Relaxed structures: I4/mmm Ba2ZrO4(001) on Fd-3m Ge(100)

1 cell of Ba2ZrO4(001) on 1 of Ge(100), with [100] along [011]; the film is strained by −4.3% and −4.3% in the plane and +3.4% along its normal. The learned potential PET-MAD placed the film on the substrate, for up to three pairs of terminations. DFT then relaxed up to 6 Å on each side of the interface, with the rest of the substrate held and the rest of the film rigid, and the same atoms of each slab alone.

The interface (6 Ba, 16 Ge, 2 H, 12 O and 3 Zr atoms), relaxed in r2SCAN+rVV10:
39
Lattice="4.0008 0 0 0 4.0008 0 0 0 56" pbc="T T F"
H 1.194 2.016 6.991
H 2.812 2.007 6.996
Ge 0.005 2.009 7.936
Ge 0.003 0.008 9.313
Ge 2.004 0.005 10.722
Ge 2.001 2.005 12.143
Ge 0 2 13.56
Ge 0 0 14.974
Ge 2 0 16.389
Ge 2 2 17.803
Ge 0 2 19.218
Ge 0 0 20.632
Ge 2 0 22.047
Ge 2 2 23.461
Ge 3.998 2 24.884
Ge 0.034 0 26.309
Ge 2.037 4 27.761
Ge 1.14 1.999 28.961
O 1.743 1.999 30.88
Ba 3.555 4 30.892
O 1.625 3.999 33.003
Zr 1.628 1.999 33.06
O 3.634 1.998 33.085
Ba 3.631 3.999 35.108
O 1.641 1.999 35.203
O 3.631 3.999 37.802
Ba 1.631 1.998 37.891
O 3.629 1.998 39.97
O 1.63 3.993 39.974
Zr 3.631 3.999 39.971
Ba 1.63 1.998 42.052
O 3.631 3.999 42.141
O 1.629 2.005 44.722
Ba 3.628 4 44.816
Zr 1.627 2 46.91
O 3.625 1.987 46.916
O 1.611 4 46.906
Ba 3.632 0.001 48.972
O 1.627 2.002 49.029

The strained slab of I4/mmm Ba2ZrO4(001) alone (6 Ba, 12 O and 3 Zr atoms), relaxed in r2SCAN+rVV10:
21
Lattice="4.0008 0 0 0 4.0008 0 0 0 32" pbc="T T F"
O 1.609 1.999 6.943
Ba 3.612 0.001 6.999
Zr 1.611 2 9.061
O 3.611 1.991 9.059
O 1.611 4 9.06
O 1.61 2.002 11.249
Ba 3.612 4 11.156
O 3.612 3.998 13.831
Ba 1.612 1.997 13.919
O 3.611 1.998 15.998
O 1.612 3.992 16.002
Zr 3.612 3.998 15.999
Ba 1.612 1.998 18.08
O 3.612 3.998 18.169
O 1.611 2.005 20.75
Ba 3.609 3.999 20.844
Zr 1.608 2 22.938
O 3.607 1.986 22.944
O 1.592 3.999 22.934
Ba 3.614 0 25
O 1.609 2.002 25.057
